Relaxed structures: I-42m Cu2CdSiTe4(110) on P63/mmc WSe2(0001)

2 cells of Cu2CdSiTe4(110) on 11 of WSe2(0001), with [1-10] along [5-4-10]; the film is strained by +3.5% and −1.8% in the plane and −0.7% along its normal. The learned potential PET-MAD placed the film on the substrate, for up to three pairs of terminations. DFT then relaxed up to 6 Å on each side of the interface, with the rest of the substrate held and the rest of the film rigid, and the same atoms of each slab alone.

The interface (12 Cd, 24 Cu, 88 Se, 12 Si, 48 Te and 44 W atoms), relaxed in r2SCAN+rVV10:
228
Lattice="-1.6497 8.5719 0 -11.5476 -2.8573 0 0 0 64.8" pbc="T T F"
Se -9.892 -1.912 6.666
Se -11.541 0.946 6.666
Se -8.242 0.946 6.666
Se -4.943 0.946 6.666
Se -1.643 0.946 6.666
Se -9.892 3.803 6.666
Se -6.592 3.803 6.666
Se -3.293 3.803 6.666
Se -8.242 6.66 6.666
Se -4.943 6.66 6.666
Se -1.643 6.66 6.666
W -11.544 -0.959 8.33
W -8.245 -0.959 8.33
W -4.945 -0.959 8.33
W -9.894 1.898 8.33
W -6.595 1.898 8.33
W -3.296 1.898 8.33
W -11.544 4.755 8.33
W -8.245 4.755 8.33
W -4.945 4.755 8.33
W -1.646 4.755 8.33
W -3.296 7.613 8.33
Se -9.894 -1.912 9.99
Se -11.544 0.945 9.99
Se -8.245 0.945 9.99
Se -4.945 0.945 9.99
Se -1.646 0.945 9.99
Se -9.894 3.803 9.99
Se -6.595 3.802 9.99
Se -3.296 3.802 9.99
Se -8.245 6.66 9.99
Se -4.945 6.66 9.99
Se -1.646 6.66 9.99
Se -11.548 -0.952 13.306
Se -8.248 -0.952 13.306
Se -4.949 -0.952 13.306
Se -9.898 1.905 13.306
Se -6.599 1.905 13.306
Se -3.299 1.905 13.306
Se -11.548 4.762 13.306
Se -8.248 4.762 13.306
Se -4.949 4.762 13.306
Se -1.65 4.762 13.306
Se -3.299 7.619 13.306
W -9.898 -1.905 14.972
W -11.548 0.952 14.972
W -8.248 0.952 14.972
W -4.949 0.952 14.972
W -1.65 0.952 14.972
W -9.898 3.81 14.972
W -6.599 3.81 14.972
W -3.299 3.81 14.972
W -8.248 6.667 14.972
W -4.949 6.667 14.972
W -1.65 6.667 14.972
Se -11.548 -0.952 16.639
Se -8.248 -0.952 16.639
Se -4.949 -0.952 16.639
Se -9.898 1.905 16.639
Se -6.599 1.905 16.639
Se -3.299 1.905 16.639
Se -11.548 4.762 16.639
Se -8.248 4.762 16.639
Se -4.949 4.762 16.639
Se -1.65 4.762 16.639
Se -3.299 7.619 16.639
Se -9.898 -1.905 19.848
Se -11.548 0.952 19.848
Se -8.248 0.952 19.848
Se -4.949 0.952 19.848
Se -1.65 0.952 19.848
Se -9.898 3.81 19.848
Se -6.599 3.81 19.848
Se -3.299 3.81 19.848
Se -8.248 6.667 19.848
Se -4.949 6.667 19.848
Se -1.65 6.667 19.848
W -11.548 -0.952 21.514
W -8.248 -0.952 21.514
W -4.949 -0.952 21.514
W -9.898 1.905 21.514
W -6.599 1.905 21.514
W -3.299 1.905 21.514
W -11.548 4.762 21.514
W -8.248 4.762 21.514
W -4.949 4.762 21.514
W -1.65 4.762 21.514
W -3.299 7.619 21.514
Se -9.898 -1.905 23.18
Se -11.548 0.952 23.18
Se -8.248 0.952 23.18
Se -4.949 0.952 23.18
Se -1.65 0.952 23.18
Se -9.898 3.81 23.18
Se -6.599 3.81 23.18
Se -3.299 3.81 23.18
Se -8.248 6.667 23.18
Se -4.949 6.667 23.18
Se -1.65 6.667 23.18
Se -4.976 -0.938 26.421
Se -3.309 1.922 26.438
Se -4.98 4.761 26.44
Se -3.321 7.632 26.442
Se -11.566 -0.931 26.467
Se -8.296 -0.916 26.466
Se -9.919 1.936 26.479
Se -6.635 1.917 26.472
Se -11.571 4.783 26.496
Se -8.288 4.773 26.463
Se -1.673 4.782 26.458
W -9.925 -1.878 28.148
W -11.575 0.981 28.127
W -4.951 0.956 28.096
W -1.678 0.963 28.121
W -6.619 3.829 28.126
W -3.328 3.823 28.114
W -8.277 6.707 28.097
W -4.988 6.67 28.091
W -1.691 6.679 28.13
W -8.284 0.973 28.154
W -9.924 3.825 28.161
Se -11.58 -0.918 29.785
Se -8.262 -0.936 29.809
Se -4.969 -0.937 29.773
Se -9.933 1.921 29.826
Se -6.573 1.903 29.786
Se -3.326 1.916 29.782
Se -11.61 4.79 29.845
Se -8.261 4.824 29.755
Se -4.971 4.782 29.788
Se -1.689 4.774 29.799
Se -3.361 7.613 29.758
Cu -6.315 1.96 32.241
Cu -12.47 4.977 32.177
Te -1.258 0.744 32.656
Te -8.141 3.566 32.686
Te -5.758 6.207 34.082
Te -10.721 0.467 34.153
Te -4.892 1.363 34.238
Si -2.771 -0.176 34.392
Te -11.524 4.187 34.385
Si -9.441 2.66 34.554
Cd -9.195 -1.712 34.906
Cd -4.254 4.026 34.871
Cu -11.826 -0.21 36.397
Cu -6.84 5.517 36.363
Te -1.37 0.275 36.465
Cu -6.194 1.197 36.488
Te -7.893 3.114 36.505
Cu -1.345 6.924 36.564
Te -7.086 -1.252 36.691
Te -2.165 4.462 36.693
Si -8.667 -1.676 38.687
Cd -2.905 -0.296 38.685
Te -10.615 -0.062 38.686
Te -4.874 1.736 38.682
Cd -9.504 2.561 38.685
Si -3.718 4.039 38.687
Te -11.472 4.593 38.682
Te -5.666 5.652 38.686
Te -7.127 -1.233 40.666
Te -2.178 4.481 40.666
Cu -11.985 -0.251 40.849
Cu -6.205 1.181 40.818
Cu -12.804 4.039 40.818
Cu -7.036 5.464 40.849
Te -1.357 0.193 41.002
Te -7.956 3.05 41.002
Cd -8.679 -1.725 42.982
Si -2.894 -0.247 42.984
Te -10.647 0.308 42.98
Te -4.841 1.367 42.984
Si -9.492 2.61 42.984
Cd -3.73 3.99 42.982
Te -11.44 4.224 42.984
Te -5.698 6.022 42.98
Te -1.353 0.195 44.964
Te -7.952 3.052 44.964
Cu -11.979 -0.247 45.116
Cu -6.212 1.178 45.146
Cu -12.81 4.035 45.146
Cu -7.03 5.467 45.116
Te -7.131 -1.236 45.3
Te -2.182 4.479 45.3
Si -8.667 -1.676 47.282
Cd -2.905 -0.296 47.28
Te -10.615 -0.062 47.282
Te -4.874 1.736 47.278
Cd -9.504 2.561 47.28
Si -3.718 4.039 47.282
Te -11.472 4.593 47.278
Te -5.666 5.652 47.282
Te -7.127 -1.233 49.262
Te -2.178 4.481 49.262
Cu -11.985 -0.251 49.444
Cu -6.205 1.181 49.414
Cu -12.804 4.039 49.414
Cu -7.036 5.464 49.444
Te -1.357 0.193 49.598
Te -7.956 3.05 49.598
Cd -8.679 -1.725 51.578
Si -2.894 -0.247 51.58
Te -10.647 0.308 51.575
Te -4.841 1.367 51.58
Si -9.492 2.61 51.58
Cd -3.73 3.99 51.578
Te -11.44 4.224 51.58
Te -5.698 6.022 51.575
Te -1.318 0.158 53.534
Te -7.917 3.015 53.534
Cu -0.586 2.612 53.606
Cu -7.185 5.469 53.606
Te -7.193 -1.189 53.944
Cu -6.027 1.176 53.896
Cu -12.626 4.033 53.896
Te -2.244 4.526 53.944
Cd -3.458 -0.12 55.3
Cd -10.057 2.738 55.3
Te -10.622 0.006 55.676
Te -5.673 5.72 55.676
Si -8.658 -1.642 56.021
Si -3.709 4.072 56.021
Te -5.081 1.905 56.188
Te -11.679 4.762 56.188
Cu -0.785 3.423 57.302
Cu -7.384 6.281 57.302
Te -7.6 -1.038 58.157
Te -2.651 4.677 58.157

The strained slab of I-42m Cu2CdSiTe4(110) alone (12 Cd, 24 Cu, 12 Si and 48 Te atoms), relaxed in r2SCAN+rVV10:
96
Lattice="-1.6497 8.5719 0 -11.5476 -2.8573 0 0 0 40.32" pbc="T T F"
Te -1.797 0.353 7.135
Te -8.397 3.209 7.135
Cu -6.511 1.968 7.948
Cu -1.562 7.683 7.948
Te -10.805 0.451 9.146
Te -5.857 6.168 9.145
Si -2.841 -0.226 9.28
Si -9.44 2.63 9.28
Te -4.827 1.403 9.581
Te -11.426 4.259 9.58
Cd -9.186 -1.592 9.974
Cd -4.24 4.124 9.976
Cu -11.811 -0.258 11.417
Te -1.389 0.226 11.362
Te -7.988 3.084 11.362
Cu -6.861 5.456 11.417
Cu -6.313 1.181 11.657
Cu -1.364 6.896 11.657
Te -7.07 -1.269 11.759
Te -2.122 4.447 11.759
Si -8.654 -1.687 13.717
Cd -2.891 -0.307 13.715
Te -10.602 -0.074 13.717
Te -4.86 1.725 13.713
Cd -9.49 2.55 13.715
Si -3.705 4.027 13.717
Te -11.459 4.582 13.713
Te -5.653 5.641 13.717
Te -7.114 -1.245 15.697
Te -2.165 4.47 15.697
Cu -6.191 1.17 15.849
Cu -12.79 4.027 15.849
Cu -11.972 -0.262 15.879
Cu -7.023 5.452 15.879
Te -1.343 0.181 16.033
Te -7.942 3.039 16.033
Cd -8.665 -1.736 18.013
Si -2.88 -0.258 18.015
Te -10.634 0.296 18.01
Te -4.828 1.355 18.015
Si -9.479 2.599 18.015
Cd -3.716 3.978 18.013
Te -11.426 4.212 18.015
Te -5.685 6.011 18.01
Te -1.34 0.184 19.995
Te -7.938 3.041 19.995
Cu -11.965 -0.259 20.147
Cu -7.016 5.456 20.147
Cu -6.198 1.166 20.177
Cu -12.797 4.024 20.177
Te -7.117 -1.247 20.331
Te -2.168 4.467 20.331
Si -8.654 -1.687 22.313
Cd -2.891 -0.307 22.311
Te -10.602 -0.074 22.312
Te -4.86 1.725 22.308
Cd -9.49 2.55 22.311
Si -3.705 4.027 22.313
Te -11.459 4.582 22.308
Te -5.653 5.641 22.312
Te -7.114 -1.245 24.292
Te -2.165 4.47 24.292
Cu -6.191 1.17 24.445
Cu -12.79 4.027 24.445
Cu -11.972 -0.262 24.475
Cu -7.023 5.452 24.475
Te -1.343 0.181 24.628
Te -7.942 3.039 24.628
Cd -8.665 -1.736 26.609
Si -2.88 -0.258 26.611
Te -10.634 0.296 26.606
Te -4.828 1.355 26.61
Si -9.479 2.599 26.611
Cd -3.716 3.978 26.609
Te -11.426 4.212 26.61
Te -5.685 6.011 26.606
Te -1.305 0.146 28.565
Cu -0.572 2.6 28.637
Te -7.903 3.003 28.565
Cu -7.171 5.457 28.637
Cu -6.014 1.164 28.927
Cu -12.612 4.021 28.927
Te -7.18 -1.2 28.975
Te -2.231 4.514 28.975
Cd -3.445 -0.131 30.331
Cd -10.044 2.726 30.331
Te -10.609 -0.006 30.706
Te -5.66 5.709 30.706
Si -8.644 -1.654 31.051
Si -3.696 4.061 31.051
Te -5.067 1.894 31.218
Te -11.665 4.751 31.218
Cu -0.772 3.412 32.333
Cu -7.37 6.269 32.333
Te -7.587 -1.049 33.187
Te -2.638 4.666 33.187
